Relaxed structures from a DFT study of P on Ga's site at the As core of the 90° Shockley partial in GaAs (F-43m)

They can include metastable forms and reference structures, such as a clean host or a free molecule. Learned potentials proposed many of the starting structures, and made any amorphous part.

The defect in the dipole's cell (As288Ga287P), relaxed in r2SCAN:
576
Lattice="19.6274 -19.6999 0.0151 21.968 19.6999 -0.0305 0 0 16.0337" pbc="T T T"
As 20.439 -16.828 0.035
Ga 22.731 -16 0.028
As 15.68 -13.534 0.032
As 22.624 -13.545 0.019
Ga 18.003 -12.711 0.028
Ga 24.906 -12.688 0.005
As 10.989 -10.281 0.043
As 17.969 -10.252 0.019
Ga 13.315 -9.426 0.015
Ga 20.289 -9.436 0.011
As 20.32 -6.977 0.006
Ga 29.471 -6.238 -0.003
Ga 8.598 -6.122 0.029
Ga 15.702 -6.143 0.007
As 8.506 -3.665 0.031
As 15.831 -3.686 -0.002
As 36.177 -3.74 0.005
Ga 3.807 -2.866 0.034
Ga 18.189 -2.867 -0.003
As 18.534 -0.422 -0.005
As 38.126 -0.433 0.035
Ga 35.779 0.337 0.018
As 35.445 2.804 0.011
As 7.637 2.875 -0.007
Ga 37.743 3.711 0.013
Ga 16.644 3.756 -0.006
As 30.607 6.092 0.028
As 16.711 6.192 -0.003
As 23.583 6.165 -0.01
Ga 32.953 6.918 0.031
Ga 19.003 7.001 -0.011
Ga 25.913 6.975 -0.004
As 19.019 9.45 -0.007
As 25.947 9.436 -0.001
Ga 14.426 10.211 0.01
Ga 21.315 10.276 -0.006
Ga 28.274 10.257 0.014
As 14.391 12.649 0.043
As 21.272 12.733 -0.001
As 28.247 12.722 0.004
Ga 16.658 13.511 -0.008
Ga 23.578 13.547 -0.002
As 23.467 16.003 -0.001
Ga 18.812 16.813 0.003
Ga 31.775 -3.064 0.129
As 3.44 -0.417 0.107
Ga 1.095 0.413 0.062
Ga 7.915 0.395 0.072
Ga 30.593 3.606 0.06
Ga 13.89 0.62 0.27
As 32.248 -0.702 0.49
Ga 11.648 0.609 1.309
As 12.242 -3.573 1.86
As 28.726 -0.487 1.926
As 34.349 -0.45 1.87
Ga 24.33 0.424 1.917
As 10.976 2.931 1.9
Ga 8.708 7.008 1.944
As 16.997 -16.807 2.031
Ga 19.305 -15.982 2.038
As 19.176 -13.533 2.029
As 26.05 -13.509 1.993
Ga 14.472 -12.766 2.04
Ga 21.483 -12.715 2.021
As 14.467 -10.279 2.027
As 21.439 -10.262 2.013
As 28.305 -10.262 1.982
Ga 30.614 -9.509 1.989
Ga 9.821 -9.4 2.04
Ga 16.801 -9.44 2.026
Ga 23.74 -9.437 2.007
As 30.597 -7.085 1.987
As 16.838 -6.97 2.025
As 23.76 -6.986 2.001
As 9.831 -6.907 2.028
Ga 19.175 -6.154 2.012
Ga 26.063 -6.182 1.99
Ga 12.179 -6.055 1.953
As 5.025 -3.671 2.042
As 19.303 -3.693 2.013
As 26.145 -3.727 1.982
Ga 21.639 -2.857 1.992
Ga 28.446 -2.944 1.982
Ga 14.685 -2.81 1.981
Ga 35.006 -2.837 1.965
As 21.972 -0.408 1.973
Ga 17.5 0.414 2.025
Ga 39.249 0.445 2.011
As 4.246 2.87 2.017
As 17.718 2.872 1.997
As 24.638 2.872 1.974
Ga 34.171 3.457 2.03
Ga 20.02 3.705 1.994
Ga 27.012 3.664 1.98
Ga 6.5 3.751 1.971
Ga 13.217 3.822 1.967
As 34.122 5.998 2.038
As 27.091 6.135 1.992
As 13.274 6.241 1.995
As 20.127 6.162 1.993
Ga 29.439 6.938 2.034
Ga 15.576 6.992 2.001
Ga 22.435 6.992 1.994
As 15.579 9.429 2.011
As 29.465 9.426 2.017
As 22.47 9.451 1.998
Ga 17.865 10.256 1.996
Ga 24.786 10.273 2.001
As 17.822 12.707 1.989
As 24.759 12.734 2.003
Ga 20.105 13.543 2.005
Ga 27.079 13.568 2.011
As 19.99 16.004 2.003
Ga 22.278 16.821 2.002
As 21.939 19.277 2.034
Ga 32.876 -6.283 2.08
Ga 7.348 -2.795 2.077
As 15.212 -0.4 2.059
Ga 4.656 0.422 2.085
As 31.709 2.723 2.102
As 32.822 -3.859 2.16
As 7.037 -0.341 2.216
Ga 31.002 0.341 2.3
As 11.758 -0.363 3.638
As 36.202 -3.708 3.939
Ga 11.194 -2.752 3.92
Ga 27.634 0.398 3.895
P 35.94 0.359 3.946
Ga 9.865 3.801 3.929
As 9.853 6.234 3.941
As 20.451 -16.817 4.047
Ga 22.745 -15.993 4.04
As 15.685 -13.562 4.042
As 22.627 -13.543 4.026
Ga 18.01 -12.725 4.034
Ga 24.918 -12.722 4.012
As 10.987 -10.279 4.037
As 17.972 -10.266 4.025
As 24.868 -10.276 4.008
Ga 27.163 -9.479 3.991
Ga 13.306 -9.394 4.017
Ga 20.292 -9.443 4.017
As 20.323 -6.986 4.011
As 27.156 -7.045 3.993
As 13.324 -6.905 3.993
Ga 29.464 -6.332 3.99
Ga 22.636 -6.155 4.003
Ga 15.68 -6.111 4.026
Ga 8.675 -6.007 4.037
As 29.453 -3.918 3.971
As 22.751 -3.699 3.995
As 15.777 -3.644 4.032
As 8.702 -3.498 4.043
Ga 3.787 -2.878 4.035
Ga 25.064 -2.878 3.985
Ga 18.158 -2.848 4.013
As 3.452 -0.421 4.038
As 25.335 -0.424 3.965
Ga 1.14 0.431 4.027
Ga 14.057 0.396 4.046
Ga 20.868 0.424 4.01
As 28.15 2.822 4.007
As 14.289 2.871 3.954
As 21.155 2.877 3.993
As 7.581 2.997 4
Ga 16.582 3.688 3.995
Ga 23.487 3.706 3.983
Ga 37.827 3.683 4.026
As 16.682 6.144 4.002
As 23.596 6.168 3.992
Ga 32.949 6.923 4.014
Ga 12.142 7.022 3.997
Ga 18.979 6.971 3.996
Ga 25.927 6.988 3.993
As 19.007 9.427 3.995
As 12.133 9.45 3.997
As 25.97 9.458 4
Ga 14.44 10.213 4.02
Ga 21.305 10.258 4.001
Ga 28.302 10.298 4.012
As 14.419 12.646 4.045
As 21.268 12.716 4.002
As 28.307 12.783 4.008
Ga 16.678 13.526 3.984
Ga 23.572 13.535 4.005
As 23.455 15.99 4.004
Ga 18.831 16.826 4.013
As 18.521 -0.404 4.068
As 38.232 -0.354 4.119
As 35.514 2.749 4.073
Ga 30.576 3.594 4.088
As 30.602 6.083 4.061
Ga 31.67 -3.048 4.17
Ga 8.076 0.607 4.301
As 31.184 -0.639 4.656
Ga 10.315 0.598 5.335
As 28.891 -0.616 5.726
As 34.912 -0.411 5.897
As 10.947 2.922 5.91
As 19.181 -13.526 6.045
As 26.053 -13.502 6.031
Ga 14.521 -12.705 6.041
Ga 21.488 -12.713 6.033
As 21.439 -10.26 6.025
As 28.317 -10.254 5.995
As 14.489 -10.239 6.019
Ga 30.618 -9.471 6.017
Ga 9.82 -9.402 6.037
Ga 16.819 -9.425 6.026
Ga 23.741 -9.438 6.01
As 16.853 -6.966 6.015
As 23.758 -6.988 6.007
As 30.614 -7.038 6.016
As 9.829 -6.909 6.038
Ga 19.185 -6.151 6.014
Ga 26.063 -6.197 5.998
Ga 12.175 -6.056 6.016
As 5.001 -3.701 6.031
As 19.311 -3.696 6.005
As 26.132 -3.75 5.993
As 12.228 -3.568 6.013
Ga 28.433 -3.015 5.955
Ga 21.645 -2.862 6.001
Ga 35.119 -2.931 5.959
Ga 7.309 -2.814 6.027
As 21.975 -0.414 6.008
Ga 24.289 0.441 5.982
As 4.243 2.878 6.034
As 17.697 2.868 6.004
As 24.62 2.886 5.995
Ga 13.237 3.715 5.968
Ga 20.013 3.694 5.994
Ga 26.978 3.701 5.982
Ga 6.509 3.756 6.03
As 34.174 6.132 6.016
As 13.261 6.165 5.984
As 20.122 6.155 5.999
As 27.078 6.161 6.005
Ga 8.718 7.006 5.962
Ga 15.557 6.967 6.006
Ga 22.433 6.981 5.996
Ga 29.424 6.965 6.037
As 15.574 9.412 6.02
As 22.467 9.441 6.002
As 29.459 9.443 6.023
Ga 17.863 10.244 5.995
Ga 24.783 10.258 6.005
As 17.828 12.698 5.984
As 24.75 12.718 6.007
Ga 20.114 13.536 6.005
Ga 27.067 13.545 6.006
As 20.007 15.999 6.008
Ga 22.299 16.824 6.015
As 22.062 19.291 6.035
As 17.01 -16.798 6.089
Ga 19.317 -15.975 6.062
Ga 32.911 -6.261 6.062
As 32.887 -3.817 6.114
Ga 14.639 -2.781 6.058
As 6.758 -0.403 6.107
Ga 4.48 0.414 6.078
Ga 17.324 0.422 6.066
Ga 39.391 0.472 6.103
As 31.919 2.833 6.115
Ga 34.259 3.665 6.086
As 14.932 -0.331 6.197
Ga 32.587 0.464 6.324
As 10.202 -0.39 7.645
Ga 10.816 -2.777 7.922
As 25.496 -0.417 7.913
Ga 27.888 0.417 7.851
Ga 35.983 0.422 7.942
Ga 9.879 3.77 7.929
As 22.636 -13.535 8.038
Ga 18.017 -12.7 8.05
Ga 24.917 -12.676 8.023
As 10.986 -10.263 8.044
As 17.975 -10.243 8.037
As 24.885 -10.232 8.016
Ga 13.317 -9.419 8.026
Ga 20.296 -9.429 8.029
Ga 27.189 -9.435 7.998
As 20.325 -6.971 8.023
As 27.205 -6.987 8.002
As 13.354 -6.946 7.999
Ga 29.509 -6.198 8.013
Ga 8.597 -6.12 8.044
Ga 15.702 -6.14 8.022
Ga 22.641 -6.149 8.013
As 36.23 -3.769 7.981
As 8.505 -3.663 8.047
As 15.828 -3.684 8.014
As 22.76 -3.689 8.006
As 29.569 -3.741 7.994
Ga 18.186 -2.866 8.014
Ga 25.08 -2.86 7.989
As 18.53 -0.421 8.012
As 38.263 -0.43 8.05
Ga 20.848 0.428 7.992
As 7.636 2.877 8.011
As 21.141 2.878 8.003
As 28.187 2.856 7.96
As 14.363 3.001 8.005
Ga 23.472 3.713 7.997
Ga 16.644 3.756 8.009
As 30.606 6.101 8.037
As 9.847 6.205 7.96
As 16.712 6.192 8.011
As 23.581 6.168 8.007
Ga 32.946 6.945 8.024
Ga 12.143 6.982 7.985
Ga 19.002 7.004 8.003
Ga 25.912 6.978 8.012
As 12.137 9.414 7.99
As 25.946 9.439 8.016
As 19.018 9.454 8.005
Ga 14.43 10.214 8.024
Ga 21.318 10.271 8.008
Ga 28.273 10.259 8.028
As 21.278 12.727 8.012
As 28.247 12.723 8.019
Ga 16.686 13.483 7.99
Ga 23.585 13.543 8.016
As 23.477 15.998 8.02
Ga 18.859 16.801 8.023
As 20.457 -16.821 8.069
Ga 22.745 -15.991 8.053
As 15.693 -13.515 8.056
Ga 3.817 -2.869 8.053
As 3.486 -0.416 8.134
Ga 1.163 0.424 8.106
Ga 7.913 0.395 8.09
As 35.474 2.842 8.068
Ga 30.591 3.617 8.079
Ga 37.783 3.737 8.056
As 14.405 12.657 8.057
Ga 31.88 -3.007 8.175
Ga 13.889 0.619 8.286
As 32.466 -0.615 8.628
Ga 11.647 0.608 9.324
As 34.722 -0.606 9.761
As 12.241 -3.571 9.877
As 28.776 -0.475 9.909
Ga 24.324 0.43 9.93
As 10.976 2.93 9.915
As 26.053 -13.507 10.011
Ga 21.487 -12.711 10.039
As 14.469 -10.258 10.041
As 21.444 -10.257 10.03
As 28.309 -10.259 9.999
Ga 30.618 -9.51 10.005
Ga 16.804 -9.429 10.043
Ga 23.746 -9.431 10.023
As 30.605 -7.083 10.003
As 16.84 -6.962 10.041
As 23.769 -6.979 10.015
As 9.831 -6.903 10.043
Ga 26.073 -6.173 10.003
Ga 12.179 -6.052 9.969
Ga 19.176 -6.149 10.028
As 19.302 -3.689 10.028
As 26.164 -3.716 9.991
Ga 35.103 -3.025 10.006
Ga 21.637 -2.854 10.006
Ga 28.469 -2.934 9.992
Ga 14.684 -2.809 9.998
As 21.969 -0.405 9.989
Ga 17.498 0.415 10.043
As 4.251 2.87 10.042
As 17.718 2.874 10.014
As 24.637 2.877 9.989
Ga 20.019 3.709 10.011
Ga 27.011 3.669 9.997
Ga 6.504 3.753 9.991
Ga 13.217 3.821 9.983
As 27.09 6.139 10.008
As 34.106 6.075 10.028
As 13.274 6.239 10.011
As 20.125 6.166 10.011
Ga 29.438 6.944 10.05
Ga 8.71 7.009 9.961
Ga 15.576 6.989 10.015
Ga 22.435 6.994 10.013
As 15.581 9.425 10.024
As 29.464 9.43 10.031
As 22.469 9.452 10.017
Ga 17.867 10.253 10.013
Ga 24.786 10.273 10.021
As 17.825 12.703 10.012
As 24.759 12.733 10.025
Ga 20.113 13.527 10.02
Ga 27.08 13.566 10.03
As 20.005 15.981 10.026
Ga 22.287 16.818 10.024
As 21.974 19.276 10.047
As 16.998 -16.81 10.074
Ga 19.303 -15.979 10.068
As 19.18 -13.528 10.05
Ga 14.476 -12.737 10.058
Ga 9.82 -9.395 10.054
Ga 32.888 -6.299 10.102
As 5.026 -3.673 10.065
Ga 7.349 -2.798 10.098
As 15.21 -0.399 10.077
Ga 4.668 0.422 10.122
Ga 39.293 0.438 10.071
As 31.711 2.771 10.127
Ga 34.155 3.578 10.054
As 32.852 -3.867 10.203
As 7.046 -0.343 10.241
Ga 31.029 0.39 10.357
As 11.756 -0.363 11.655
Ga 11.194 -2.753 11.939
Ga 27.65 0.398 11.885
Ga 35.699 0.417 11.945
Ga 9.866 3.797 11.946
As 22.624 -13.546 12.044
Ga 18.004 -12.716 12.05
Ga 24.915 -12.725 12.03
As 17.973 -10.258 12.041
As 24.865 -10.279 12.024
Ga 27.16 -9.483 12.008
Ga 13.306 -9.386 12.037
Ga 20.292 -9.44 12.033
As 20.325 -6.983 12.026
As 27.152 -7.05 12.007
As 13.324 -6.899 12.01
Ga 29.461 -6.343 12.006
Ga 22.637 -6.153 12.016
Ga 15.68 -6.108 12.044
As 29.452 -3.929 11.98
As 36.218 -3.755 12.041
As 22.752 -3.697 12.005
As 15.777 -3.642 12.049
Ga 25.065 -2.875 11.989
Ga 18.158 -2.846 12.031
As 25.346 -0.421 11.967
As 38.076 -0.428 11.993
Ga 20.869 0.426 12.027
As 28.149 2.824 12.02
As 14.289 2.87 11.971
As 21.155 2.879 12.009
As 35.42 2.858 12.037
As 7.583 2.993 12.018
Ga 16.582 3.688 12.012
Ga 23.487 3.708 12
Ga 37.757 3.704 12.031
As 16.682 6.144 12.019
As 9.851 6.228 11.957
As 23.596 6.17 12.01
Ga 32.94 6.944 12.039
Ga 12.14 7.015 12.013
Ga 18.978 6.974 12.015
Ga 25.929 6.988 12.013
As 12.129 9.441 12.013
As 19.004 9.43 12.019
As 25.97 9.458 12.019
Ga 14.437 10.194 12.036
Ga 21.304 10.258 12.022
Ga 28.303 10.297 12.031
As 21.264 12.713 12.027
As 28.307 12.781 12.028
Ga 16.678 13.495 12.025
Ga 23.568 13.535 12.026
As 23.451 15.989 12.031
Ga 18.838 16.818 12.02
As 20.447 -16.825 12.07
Ga 22.74 -15.997 12.061
As 15.681 -13.54 12.055
As 10.984 -10.265 12.054
Ga 8.677 -6.011 12.058
As 8.703 -3.502 12.064
Ga 3.783 -2.878 12.058
As 3.441 -0.424 12.067
As 18.521 -0.402 12.086
Ga 1.119 0.419 12.067
Ga 14.055 0.396 12.064
Ga 30.568 3.611 12.124
As 30.596 6.096 12.079
As 14.417 12.621 12.067
Ga 31.664 -3.058 12.204
Ga 8.077 0.604 12.326
As 31.147 -0.65 12.653
Ga 10.316 0.596 13.357
As 28.864 -0.635 13.73
As 10.948 2.92 13.928
As 26.047 -13.509 14.048
Ga 21.472 -12.726 14.049
As 21.43 -10.27 14.04
As 28.305 -10.268 14.012
As 14.485 -10.237 14.037
Ga 30.606 -9.491 14.033
Ga 16.817 -9.424 14.043
Ga 23.731 -9.447 14.026
As 30.592 -7.065 14.035
As 16.853 -6.965 14.032
As 23.747 -6.997 14.022
Ga 19.186 -6.151 14.03
Ga 26.052 -6.208 14.012
Ga 12.176 -6.057 14.036
As 26.11 -3.76 14
As 19.313 -3.696 14.021
As 12.23 -3.569 14.031
Ga 28.409 -3.037 13.959
Ga 21.648 -2.862 14.014
Ga 35.048 -2.926 14.027
Ga 7.308 -2.816 14.047
As 34.75 -0.468 13.976
As 21.983 -0.415 14.02
Ga 24.3 0.438 13.991
Ga 39.203 0.417 14.038
As 17.697 2.869 14.022
As 24.621 2.883 14.011
Ga 13.237 3.714 13.986
Ga 20.013 3.694 14.012
Ga 26.98 3.694 14.002
Ga 6.507 3.751 14.047
As 34.156 6.144 14.042
As 13.26 6.163 14.002
As 20.122 6.155 14.017
As 27.081 6.156 14.024
Ga 8.712 6.995 13.978
Ga 15.556 6.964 14.024
Ga 22.433 6.982 14.015
As 15.571 9.406 14.041
As 22.466 9.441 14.023
As 29.459 9.443 14.044
Ga 17.859 10.243 14.024
Ga 24.782 10.258 14.024
As 17.819 12.694 14.03
As 24.749 12.717 14.026
Ga 20.102 13.539 14.028
Ga 27.066 13.544 14.025
As 19.988 15.997 14.034
Ga 22.273 16.829 14.033
As 21.943 19.286 14.034
As 16.958 -16.823 14.072
Ga 19.273 -15.998 14.067
As 19.162 -13.543 14.057
Ga 14.508 -12.703 14.056
Ga 9.823 -9.409 14.065
As 9.832 -6.914 14.061
Ga 32.887 -6.3 14.076
As 32.846 -3.876 14.137
As 4.999 -3.702 14.051
Ga 14.64 -2.781 14.077
As 6.752 -0.406 14.13
Ga 4.471 0.409 14.101
Ga 17.325 0.423 14.084
As 31.897 2.82 14.129
As 4.242 2.872 14.051
Ga 34.225 3.683 14.071
Ga 29.426 6.966 14.062
As 14.932 -0.33 14.215
Ga 32.479 0.422 14.362
As 10.204 -0.392 15.664
Ga 10.817 -2.779 15.94
As 25.496 -0.425 15.929
Ga 27.889 0.406 15.875
Ga 9.88 3.769 15.947
As 24.869 -10.248 16.033
Ga 27.171 -9.456 16.015
As 13.355 -6.952 16.019
As 27.174 -7.015 16.02
Ga 22.637 -6.154 16.03
As 29.489 -3.798 16.006
As 22.756 -3.693 16.022
Ga 25.076 -2.868 16.006
Ga 20.854 0.425 16.007
As 28.188 2.846 15.981
As 21.142 2.875 16.02
As 14.364 3.002 16.023
Ga 23.474 3.709 16.015
As 9.845 6.202 15.977
Ga 12.141 6.98 16.003
As 12.132 9.41 16.009
